Tetragonal Ti4Nb3MoN4 from first principles

Ti4Nb3MoN4 was built from TiVN (P4/nmm; itself a constructed crystal) by replacing V by Mo, then replacing 75% of the Mo by Nb in an ordered pattern.

How was it computed?
r2SCAN: meta-GGA DFT, gave the structure
HSEsol: hybrid DFT, relaxed for itself
PBEsol: plane-wave DFT, relaxed for itself
SevenNet-l3i5: machine-learned potential, relaxed for itself

Computing times, on virtual CPUs of a shared Intel Xeon server
Method | k-points | One run
r2SCAN | 7×7×7 | 85 s on 1 CPU
PBEsol | 7×7×7 | 71 s on 1 CPU
HSEsol | 7×7×7 | 2.6 min on 8 CPUs
SevenNet-l3i5 | n/a | 1 s on 1 CPU
One run is the wall time to compute the 12-atom cell from scratch, at fixed geometry with those k-points, plus any analysis of its bands, orbitals and charges, which differs between methods.

HSEsol tends to make a metal's bands too wide and its moments too large, so a GGA is often nearer to measurement. HSEsol is HSE06's screened hybrid on PBEsol in place of PBE. The density of states is a broadened average over interpolated bands, and can be 20% or more from the value at the Fermi level itself.

Where are the atoms?
Tetragonal, I4mm (No. 107), with a = 4.416 Å, c = 15.444 Å
N 4b (0, 1/2, 0.1841), 2a (0, 0, 0.3165), 2a (0, 0, 0.8150)
Ti 4b (0, 1/2, 0.3160), 2a (0, 0, 0.6869), 2a (0, 0, 0.1869)
Nb 4b (0, 1/2, 0.0483), 2a (0, 0, 0.9488)
Mo 2a (0, 0, 0.4492)

What does the calculation predict?
Property | r2SCAN | HSEsol | PBEsol | SevenNet-l3i5
Formation energy (eV/atom) | −1.166 | n/a | −1.160 | −1.080
Volume per atom (Å³) | 12.55 | 12.13 | 12.26 | 12.71
Bulk modulus (GPa) | n/a | n/a | 230 | 190
Density of states within 0.4 eV of E_F (states/eV per atom) | 0.52 | 0.36 | 0.58 | n/a
Shear modulus (GPa) | n/a | n/a | 81 | 89
Debye temperature from elasticity (K) | n/a | n/a | 494 | 515

It has no band gap in r2SCAN, and the states at the Fermi level are mainly Nb d and Ti d. It has none in HSEsol either.

What is known of its stability?
At 0 K, r2SCAN finds no imaginary vibration at the zone centre.